Relaxed structures from a DFT study of NH2NH adsorbed on Mo(321)

They can include metastable forms and reference structures, such as a clean host or a free molecule. Learned potentials proposed many of the starting structures, and made any amorphous part.

A slab (H3Mo66N2), relaxed in rev-vdW-DF2 with the first 30 atoms held:
71
Lattice="9.9571 0 0 -1.9914 11.1768 0 0 0 25" pbc="T T F"
Mo 0 0 6
Mo 7.966 1.863 6
Mo 5.974 3.726 6
Mo 3.983 5.588 6
Mo 1.991 7.451 6
Mo 0 9.314 6
Mo 2.987 0.532 6.841
Mo 0.996 2.395 6.841
Mo 8.961 4.258 6.841
Mo 6.97 6.121 6.841
Mo 4.978 7.983 6.841
Mo 2.987 9.846 6.841
Mo 5.974 1.065 7.683
Mo 3.983 2.927 7.683
Mo 1.991 4.79 7.683
Mo 0 6.653 7.683
Mo 7.966 8.516 7.683
Mo 5.974 10.379 7.683
Mo 8.961 1.597 8.525
Mo 6.97 3.46 8.525
Mo 4.978 5.322 8.525
Mo 2.987 7.185 8.525
Mo 0.996 9.048 8.525
Mo -0.996 10.911 8.525
Mo 3.983 0.266 9.366
Mo 1.991 2.129 9.366
Mo 0 3.992 9.366
Mo 7.966 5.854 9.366
Mo 5.974 7.717 9.366
Mo 3.983 9.58 9.366
Mo 6.992 0.793 10.218
Mo 5 2.655 10.216
Mo 3.008 4.518 10.222
Mo 1.015 6.378 10.223
Mo -0.974 8.236 10.215
Mo 6.991 10.107 10.213
Mo 6.002 5.026 11.042
Mo 0.044 1.307 11.061
Mo 8.001 3.178 11.069
Mo 4.02 6.892 11.074
Mo 2.033 8.753 11.07
Mo 0.04 10.616 11.068
Mo 3.03 1.843 11.91
Mo 1.041 3.712 11.903
Mo -0.975 5.575 11.925
Mo 6.989 7.428 11.888
Mo 5.021 9.299 11.9
Mo 3.026 11.157 11.902
Mo 7.995 0.512 12.774
Mo 6.012 2.394 12.779
Mo 4.012 4.246 12.775
Mo 2.022 6.101 12.786
Mo 0.026 7.952 12.78
Mo 7.999 9.825 12.763
Mo 0.972 1.088 13.485
Mo 8.964 2.921 13.464
Mo 6.961 4.773 13.533
Mo 4.969 6.692 13.47
Mo 2.96 8.547 13.485
Mo 0.966 10.39 13.48
Mo 3.971 1.569 14.216
Mo 1.962 3.438 14.231
Mo 5.98 9.017 14.228
Mo 3.951 10.885 14.216
Mo -0.056 5.25 14.275
Mo 7.964 7.264 14.265
N 7.292 4.878 15.824
N 8.418 5.811 15.81
H 7.56 3.972 16.235
H 6.5 5.271 16.349
H 8.657 6.099 16.77

A slab (H3Mo66N2), relaxed in rev-vdW-DF2 with the first 30 atoms held:
71
Lattice="9.9571 0 0 -1.9914 11.1768 0 0 0 25" pbc="T T F"
Mo 0 0 6
Mo 7.966 1.863 6
Mo 5.974 3.726 6
Mo 3.983 5.588 6
Mo 1.991 7.451 6
Mo 0 9.314 6
Mo 2.987 0.532 6.841
Mo 0.996 2.395 6.841
Mo 8.961 4.258 6.841
Mo 6.97 6.121 6.841
Mo 4.978 7.983 6.841
Mo 2.987 9.846 6.841
Mo 5.974 1.065 7.683
Mo 3.983 2.927 7.683
Mo 1.991 4.79 7.683
Mo 0 6.653 7.683
Mo 7.966 8.516 7.683
Mo 5.974 10.379 7.683
Mo 8.961 1.597 8.525
Mo 6.97 3.46 8.525
Mo 4.978 5.322 8.525
Mo 2.987 7.185 8.525
Mo 0.996 9.048 8.525
Mo -0.996 10.911 8.525
Mo 3.983 0.266 9.366
Mo 1.991 2.129 9.366
Mo 0 3.992 9.366
Mo 7.966 5.854 9.366
Mo 5.974 7.717 9.366
Mo 3.983 9.58 9.366
Mo 6.992 0.792 10.216
Mo 5.002 2.657 10.219
Mo 3.001 4.515 10.221
Mo 1.014 6.379 10.216
Mo -0.975 8.251 10.214
Mo 6.993 10.108 10.218
Mo 0.045 1.307 11.069
Mo 8.005 3.169 11.071
Mo 6.008 5.028 11.071
Mo 4.022 6.888 11.067
Mo 2.028 8.756 11.062
Mo 0.039 10.623 11.068
Mo 3.026 1.846 11.898
Mo 1.007 3.723 11.931
Mo -0.986 5.595 11.863
Mo 7.008 7.438 11.898
Mo 5.016 9.288 11.901
Mo 3.026 11.159 11.906
Mo 7.993 0.514 12.766
Mo 5.995 2.378 12.775
Mo 3.989 4.227 12.795
Mo 1.995 6.101 12.759
Mo 0.023 7.965 12.765
Mo 7.988 9.828 12.776
Mo 0.976 1.094 13.486
Mo 8.928 2.946 13.452
Mo 6.982 4.821 13.476
Mo 4.942 6.678 13.485
Mo 2.96 8.531 13.467
Mo 0.97 10.412 13.483
Mo 3.964 1.569 14.237
Mo 7.969 7.146 14.23
Mo 5.941 9.012 14.218
Mo 3.973 10.871 14.217
Mo 2.005 3.393 14.288
Mo 0.004 5.382 14.337
N 1.071 4.419 15.938
H 2.228 6.132 16.009
N 1.253 5.831 16.136
H 0.642 3.979 16.756
H 0.846 6.186 17.006

A slab (H3Mo66N2), relaxed in rev-vdW-DF2 with the first 30 atoms held:
71
Lattice="9.9571 0 0 -1.9914 11.1768 0 0 0 25" pbc="T T F"
Mo 0 0 6
Mo 7.966 1.863 6
Mo 5.974 3.726 6
Mo 3.983 5.588 6
Mo 1.991 7.451 6
Mo 0 9.314 6
Mo 2.987 0.532 6.841
Mo 0.996 2.395 6.841
Mo 8.961 4.258 6.841
Mo 6.97 6.121 6.841
Mo 4.978 7.983 6.841
Mo 2.987 9.846 6.841
Mo 5.974 1.065 7.683
Mo 3.983 2.927 7.683
Mo 1.991 4.79 7.683
Mo 0 6.653 7.683
Mo 7.966 8.516 7.683
Mo 5.974 10.379 7.683
Mo 8.961 1.597 8.525
Mo 6.97 3.46 8.525
Mo 4.978 5.322 8.525
Mo 2.987 7.185 8.525
Mo 0.996 9.048 8.525
Mo -0.996 10.911 8.525
Mo 3.983 0.266 9.366
Mo 1.991 2.129 9.366
Mo 0 3.992 9.366
Mo 7.966 5.854 9.366
Mo 5.974 7.717 9.366
Mo 3.983 9.58 9.366
Mo 6.993 0.796 10.217
Mo 5.002 2.656 10.217
Mo 3.008 4.518 10.216
Mo 1.011 6.375 10.217
Mo -0.982 8.243 10.218
Mo 6.99 10.11 10.215
Mo 0.037 1.301 11.072
Mo 8.009 3.175 11.071
Mo 6.013 5.034 11.071
Mo 4.012 6.892 11.067
Mo 2.031 8.752 11.065
Mo 0.034 10.618 11.066
Mo 3.024 1.843 11.905
Mo 1.034 3.701 11.896
Mo -0.975 5.596 11.931
Mo 6.971 7.451 11.865
Mo 5.009 9.3 11.901
Mo 3.024 11.156 11.9
Mo 0.024 7.982 12.744
Mo 7.987 0.518 12.773
Mo 6.003 2.381 12.769
Mo 4.004 4.244 12.777
Mo 1.999 6.092 12.789
Mo 7.99 9.793 12.78
Mo 0.966 1.082 13.482
Mo 8.948 2.966 13.488
Mo 6.952 4.831 13.464
Mo 4.954 6.685 13.471
Mo 2.953 8.546 13.481
Mo 0.964 10.392 13.475
Mo 3.966 1.558 14.214
Mo 1.968 3.426 14.238
Mo 5.967 9.011 14.231
Mo 3.95 10.886 14.218
Mo 0.028 5.26 14.278
Mo 7.882 7.174 14.352
N -0.624 6.603 15.827
H -0.03 7.291 16.299
N 8.056 6.462 16.48
H 7.872 5.496 16.768
H 7.922 7.115 17.257

A slab (H3Mo66N2), relaxed in rev-vdW-DF2 with the first 30 atoms held:
71
Lattice="9.9571 0 0 -1.9914 11.1768 0 0 0 25" pbc="T T F"
Mo 0 0 6
Mo 7.966 1.863 6
Mo 5.974 3.726 6
Mo 3.983 5.588 6
Mo 1.991 7.451 6
Mo 0 9.314 6
Mo 2.987 0.532 6.841
Mo 0.996 2.395 6.841
Mo 8.961 4.258 6.841
Mo 6.97 6.121 6.841
Mo 4.978 7.983 6.841
Mo 2.987 9.846 6.841
Mo 5.974 1.065 7.683
Mo 3.983 2.927 7.683
Mo 1.991 4.79 7.683
Mo 0 6.653 7.683
Mo 7.966 8.516 7.683
Mo 5.974 10.379 7.683
Mo 8.961 1.597 8.525
Mo 6.97 3.46 8.525
Mo 4.978 5.322 8.525
Mo 2.987 7.185 8.525
Mo 0.996 9.048 8.525
Mo -0.996 10.911 8.525
Mo 3.983 0.266 9.366
Mo 1.991 2.129 9.366
Mo 0 3.992 9.366
Mo 7.966 5.854 9.366
Mo 5.974 7.717 9.366
Mo 3.983 9.58 9.366
Mo 6.992 0.795 10.218
Mo 5.001 2.657 10.216
Mo 3.01 4.519 10.219
Mo 1.011 6.377 10.221
Mo -0.978 8.242 10.214
Mo 6.989 10.114 10.213
Mo 0.039 1.306 11.07
Mo 8.01 3.171 11.071
Mo 6.015 5.034 11.071
Mo 4.014 6.891 11.067
Mo 2.031 8.752 11.069
Mo 0.036 10.617 11.066
Mo 3.025 1.843 11.908
Mo 1.035 3.706 11.9
Mo -0.976 5.586 11.92
Mo 6.976 7.46 11.865
Mo 5.014 9.301 11.901
Mo 3.022 11.157 11.901
Mo 7.987 0.514 12.774
Mo 6.001 2.38 12.769
Mo 4.006 4.241 12.776
Mo 1.999 6.092 12.79
Mo 0.007 7.962 12.766
Mo 7.984 9.817 12.773
Mo 0.967 1.093 13.482
Mo 8.939 2.965 13.485
Mo 6.949 4.82 13.461
Mo 4.976 6.688 13.472
Mo 2.953 8.545 13.48
Mo 0.963 10.392 13.474
Mo 3.97 1.559 14.219
Mo 1.973 3.43 14.235
Mo 5.977 9.006 14.234
Mo 3.947 10.888 14.219
Mo 0.002 5.271 14.288
Mo 7.957 7.217 14.303
N -0.91 6.334 15.911
H 0.442 7.828 15.966
H 8.594 5.747 16.618
N -0.255 7.425 16.606
H -0.937 8.162 16.835

A slab (H3Mo66N2), relaxed in rev-vdW-DF2 with the first 30 atoms held:
71
Lattice="9.9571 0 0 -1.9914 11.1768 0 0 0 25" pbc="T T F"
Mo 0 0 6
Mo 7.966 1.863 6
Mo 5.974 3.726 6
Mo 3.983 5.588 6
Mo 1.991 7.451 6
Mo 0 9.314 6
Mo 2.987 0.532 6.841
Mo 0.996 2.395 6.841
Mo 8.961 4.258 6.841
Mo 6.97 6.121 6.841
Mo 4.978 7.983 6.841
Mo 2.987 9.846 6.841
Mo 5.974 1.065 7.683
Mo 3.983 2.927 7.683
Mo 1.991 4.79 7.683
Mo 0 6.653 7.683
Mo 7.966 8.516 7.683
Mo 5.974 10.379 7.683
Mo 8.961 1.597 8.525
Mo 6.97 3.46 8.525
Mo 4.978 5.322 8.525
Mo 2.987 7.185 8.525
Mo 0.996 9.048 8.525
Mo -0.996 10.911 8.525
Mo 3.983 0.266 9.366
Mo 1.991 2.129 9.366
Mo 0 3.992 9.366
Mo 7.966 5.854 9.366
Mo 5.974 7.717 9.366
Mo 3.983 9.58 9.366
Mo 6.991 0.795 10.219
Mo 4.999 2.657 10.217
Mo 3.009 4.518 10.219
Mo 1.01 6.378 10.222
Mo -0.976 8.241 10.214
Mo 6.99 10.115 10.21
Mo 0.041 1.306 11.069
Mo 8.008 3.17 11.068
Mo 6.014 5.034 11.073
Mo 4.017 6.893 11.061
Mo 2.029 8.757 11.066
Mo 0.037 10.617 11.069
Mo 3.02 1.844 11.908
Mo 1.021 3.715 11.915
Mo -0.974 5.586 11.913
Mo 6.976 7.455 11.851
Mo 5.019 9.3 11.897
Mo 3.02 11.16 11.901
Mo 7.987 0.521 12.771
Mo 5.99 2.385 12.772
Mo 4.007 4.242 12.774
Mo 2.031 6.105 12.766
Mo 0.004 7.953 12.774
Mo 7.986 9.819 12.773
Mo 0.966 1.078 13.485
Mo 8.917 2.94 13.482
Mo 6.971 4.821 13.463
Mo 4.987 6.69 13.47
Mo 2.961 8.545 13.47
Mo 0.961 10.39 13.482
Mo 3.966 1.561 14.222
Mo 1.958 3.432 14.225
Mo 5.991 9.004 14.231
Mo 3.946 10.888 14.214
Mo 0.001 5.278 14.332
Mo 7.957 7.233 14.299
H 0.811 7.542 15.861
N -0.897 6.384 15.956
N 0.523 6.572 16.058
H 8.68 5.945 16.799
H 0.935 6.205 16.922
